Relaxed structures: P63/mmc Mg(0001) on P21/c La2SiO5(010)

15 cells of Mg(0001) on 2 of La2SiO5(010), with [11-20] along [100]; the film is strained by −1.2% and −2.6% in the plane and +1.0% along its normal. The learned potential PET-MAD placed the film on the substrate, for up to three pairs of terminations. DFT then relaxed up to 6 Å on each side of the interface, with the rest of the substrate held and the rest of the film rigid, and the same atoms of each slab alone.

The interface (La40Mg75O100Si20), relaxed in r2SCAN+rVV10:
235
Lattice="-2.962 8.7938 0 -14.0234 0 0 0 0 44.8" pbc="T T F"
O -14.304 3.738 6.844
O -7.292 3.738 6.844
O -14.206 1.078 7.631
O -7.194 1.078 7.631
O -12.997 7.808 7.641
O -5.986 7.808 7.641
La -15.125 8.633 7.688
La -8.114 8.633 7.688
La -13.105 5.48 7.891
La -6.093 5.48 7.891
Si -14.403 2.646 7.998
Si -7.391 2.646 7.998
O -15.271 6.298 8.076
O -8.259 6.298 8.076
O -10.758 5.423 8.428
O -3.746 5.423 8.428
O -8.732 2.623 8.997
O -1.72 2.623 8.997
O -13.217 3.132 9.056
O -6.206 3.132 9.056
Si -9.469 6.111 9.146
Si -2.457 6.111 9.146
La -8.865 0.142 9.323
La -1.853 0.142 9.323
O -11.228 0.94 9.445
O -4.216 0.94 9.445
O -9.674 7.703 9.558
O -2.663 7.703 9.558
La -10.927 3.392 9.837
La -3.915 3.392 9.837
O -9.116 5.214 10.446
O -2.104 5.214 10.446
O -12.694 5.254 10.482
O -5.683 5.254 10.482
La -14.498 3.397 11.204
La -7.487 3.397 11.204
O -13.076 7.767 11.341
O -6.064 7.767 11.341
La -12.448 0.075 11.389
La -5.437 0.075 11.389
O -7.677 0.999 11.365
O -0.666 0.999 11.365
O -12.306 2.571 11.816
O -5.294 2.571 11.816
Si -12.902 6.204 11.762
Si -5.89 6.204 11.762
O -9.832 3.191 12.081
O -2.82 3.191 12.081
O -14.154 5.59 12.62
O -7.142 5.59 12.62
Si -11.109 2.626 12.924
Si -4.097 2.626 12.924
O -11.675 6.218 12.87
O -4.664 6.218 12.87
O -10.912 1.05 13.333
O -3.9 1.05 13.333
O -16.326 7.8 13.288
O -9.314 7.8 13.288
La -11.579 8.693 13.275
La -4.567 8.693 13.275
La -9.478 5.372 13.494
La -2.466 5.372 13.494
O -14.853 3.582 14.234
O -11.347 3.582 14.195
O -7.841 3.582 14.234
O -4.335 3.582 14.195
La -12.984 5.372 14.936
La -5.972 5.372 14.936
O -7.406 1.05 15.097
O -0.394 1.05 15.097
O -12.82 7.8 15.142
O -5.808 7.8 15.142
La -15.085 8.693 15.155
La -8.073 8.693 15.155
Si -14.614 2.626 15.506
Si -7.603 2.626 15.506
O -15.181 6.218 15.56
O -8.17 6.218 15.56
O -10.648 5.59 15.81
O -3.637 5.59 15.81
O -13.349 3.204 16.371
O -6.337 3.204 16.371
O -8.816 2.575 16.621
O -1.804 2.575 16.621
Si -9.383 6.167 16.675
Si -2.371 6.167 16.675
La -8.912 0.101 17.025
La -1.9 0.101 17.025
O -11.177 0.994 17.039
O -4.165 0.994 17.039
O -16.591 7.744 17.084
O -9.579 7.744 17.084
La -11.013 3.422 17.245
La -4.002 3.422 17.245
O -9.144 5.212 17.946
O -2.132 5.212 17.946
O -12.65 5.212 17.985
O -5.638 5.212 17.985
La -14.519 3.422 18.686
La -7.508 3.422 18.686
O -13.085 7.744 18.848
O -6.074 7.744 18.848
La -12.418 0.101 18.906
La -5.406 0.101 18.906
O -7.671 0.994 18.893
O -0.659 0.994 18.893
O -12.322 2.575 19.311
O -5.31 2.575 19.311
Si -12.888 6.167 19.256
Si -5.877 6.167 19.256
O -9.843 3.204 19.56
O -2.831 3.204 19.56
O -14.167 5.609 20.108
O -7.16 5.627 20.106
Si -11.107 2.618 20.431
Si -4.089 2.602 20.413
O -11.692 6.226 20.38
O -4.663 6.21 20.365
O -3.887 1.028 20.816
O -16.318 7.782 20.831
O -9.345 7.767 20.767
La -11.587 8.724 20.791
La -4.524 8.707 20.808
O -10.939 1.056 20.89
La -2.479 5.343 20.991
La -9.496 5.359 20.972
O -14.824 3.546 21.634
O -7.792 3.539 21.576
O -4.318 3.548 21.686
O -11.301 3.615 21.686
La -6.004 5.349 22.338
La -13.034 5.376 22.365
O -14.322 1.065 22.644
O -7.283 1.067 22.572
La -8.056 8.616 22.628
O -12.803 7.828 22.724
O -5.745 7.803 22.702
La -15.124 8.623 22.826
Si -7.567 2.658 22.915
Si -14.591 2.665 22.977
O -15.263 6.131 23.122
O -8.231 6.128 23.073
O -3.723 5.451 23.343
O -10.738 5.635 23.411
O -13.305 3.338 23.731
O -6.329 3.351 23.723
O -8.899 2.526 23.849
O -1.899 2.544 23.921
Si -2.486 6.077 24.197
Si -9.426 6.205 24.204
La -8.832 0.17 24.5
La -1.892 0.171 24.545
O -4.223 0.872 24.517
La -4.08 3.205 24.529
La -11.011 3.274 24.466
O -11.122 0.939 24.644
O -2.744 7.627 24.635
O -9.507 7.8 24.573
O -2.322 5.23 25.569
O -9.231 5.322 25.557
Mg -8.262 8.706 26.027
Mg -11.508 0.621 26.677
Mg -7.571 5.172 26.77
Mg -2.591 7.084 26.822
Mg -1.529 4.141 27.072
Mg -10.48 5.759 27.213
Mg -13.383 6.529 27.326
Mg -6.505 2.316 27.507
Mg -12.523 3.523 27.624
Mg -0.471 1.18 27.666
Mg -3.471 1.83 27.748
Mg -9.553 2.748 27.709
Mg -4.708 4.706 27.724
Mg -5.751 7.588 27.659
Mg -11.304 8.722 27.811
Mg -8.727 6.652 29.654
Mg -14.803 7.764 29.78
Mg -7.76 3.663 29.999
Mg -13.804 4.808 30.045
Mg -2.761 5.378 29.95
Mg -12.753 1.834 30.139
Mg -10.748 4.214 30.116
Mg -3.766 8.27 30.116
Mg -3.787 0.125 30.217
Mg -6.768 0.709 30.21
Mg -9.791 1.217 30.213
Mg -1.743 2.475 30.155
Mg -4.786 3.026 30.223
Mg -5.797 5.972 30.234
Mg -11.767 7.072 30.176
Mg -8.471 0.075 32.721
Mg -11.473 0.662 32.721
Mg -0.452 1.248 32.721
Mg -3.454 1.834 32.721
Mg -6.456 2.42 32.721
Mg -9.459 3.007 32.721
Mg -12.461 3.593 32.721
Mg -1.439 4.179 32.721
Mg -4.442 4.765 32.721
Mg -7.444 5.352 32.721
Mg -10.446 5.938 32.721
Mg -13.448 6.524 32.721
Mg -2.427 7.11 32.721
Mg -5.429 7.697 32.721
Mg -8.431 8.283 32.721
Mg -3.792 0.087 35.339
Mg -6.794 0.673 35.339
Mg -9.796 1.259 35.339
Mg -12.798 1.845 35.339
Mg -1.777 2.432 35.339
Mg -4.779 3.018 35.339
Mg -7.782 3.604 35.339
Mg -10.784 4.191 35.339
Mg -13.786 4.777 35.339
Mg -2.765 5.363 35.339
Mg -5.767 5.949 35.339
Mg -8.769 6.535 35.339
Mg -11.771 7.122 35.339
Mg -14.773 7.708 35.339
Mg -3.752 8.294 35.339
Mg -8.47 0.074 37.979
Mg -11.472 0.661 37.979
Mg -0.451 1.247 37.979
Mg -3.453 1.833 37.979
Mg -6.455 2.419 37.979
Mg -9.457 3.006 37.979
Mg -12.459 3.592 37.979
Mg -1.438 4.178 37.979
Mg -4.44 4.764 37.979
Mg -7.442 5.351 37.979
Mg -10.444 5.937 37.979
Mg -13.447 6.523 37.979
Mg -2.425 7.109 37.979
Mg -5.428 7.696 37.979
Mg -8.43 8.282 37.979

The strained slab of P63/mmc Mg(0001) alone (Mg75), relaxed in r2SCAN+rVV10:
75
Lattice="-2.962 8.7938 0 -14.0234 0 0 0 0 24" pbc="T T F"
Mg -11.472 0.683 6.745
Mg -0.451 1.269 6.746
Mg -3.453 1.856 6.747
Mg -6.455 2.443 6.746
Mg -9.458 3.027 6.748
Mg -12.46 3.614 6.745
Mg -1.438 4.2 6.745
Mg -4.439 4.786 6.747
Mg -7.442 5.372 6.746
Mg -10.445 5.957 6.746
Mg -13.446 6.545 6.745
Mg -2.424 7.131 6.745
Mg -5.425 7.718 6.749
Mg -8.471 0.097 6.755
Mg -8.434 8.303 6.753
Mg -3.79 0.12 9.383
Mg -6.791 0.706 9.382
Mg -9.795 1.294 9.386
Mg -12.797 1.881 9.386
Mg -1.776 2.466 9.385
Mg -4.778 3.052 9.387
Mg -7.78 3.638 9.386
Mg -10.782 4.226 9.386
Mg -13.784 4.812 9.385
Mg -2.763 5.398 9.386
Mg -5.765 5.983 9.384
Mg -8.766 6.571 9.383
Mg -11.768 7.156 9.384
Mg -14.771 7.743 9.385
Mg -3.749 8.329 9.387
Mg -8.473 0.094 11.997
Mg -11.475 0.68 11.997
Mg -0.454 1.266 11.997
Mg -3.456 1.853 11.997
Mg -6.458 2.439 11.997
Mg -9.46 3.025 11.997
Mg -12.463 3.611 11.997
Mg -1.441 4.198 11.997
Mg -4.443 4.784 11.997
Mg -7.446 5.37 11.997
Mg -10.448 5.956 11.997
Mg -13.45 6.543 11.997
Mg -2.429 7.129 11.997
Mg -5.431 7.715 11.997
Mg -8.433 8.301 11.997
Mg -3.794 0.105 14.615
Mg -6.796 0.691 14.615
Mg -9.798 1.278 14.615
Mg -12.8 1.864 14.615
Mg -1.779 2.45 14.615
Mg -4.781 3.036 14.615
Mg -7.784 3.623 14.615
Mg -10.786 4.209 14.615
Mg -13.788 4.795 14.615
Mg -2.767 5.381 14.615
Mg -5.769 5.968 14.615
Mg -8.771 6.554 14.615
Mg -11.773 7.14 14.615
Mg -14.775 7.726 14.615
Mg -3.754 8.313 14.615
Mg -8.472 0.093 17.256
Mg -11.474 0.679 17.256
Mg -0.453 1.265 17.256
Mg -3.455 1.851 17.256
Mg -6.457 2.438 17.256
Mg -9.459 3.024 17.256
Mg -12.461 3.61 17.256
Mg -1.44 4.197 17.256
Mg -4.442 4.783 17.256
Mg -7.444 5.369 17.256
Mg -10.446 5.955 17.256
Mg -13.448 6.542 17.256
Mg -2.427 7.128 17.256
Mg -5.429 7.714 17.256
Mg -8.432 8.3 17.256
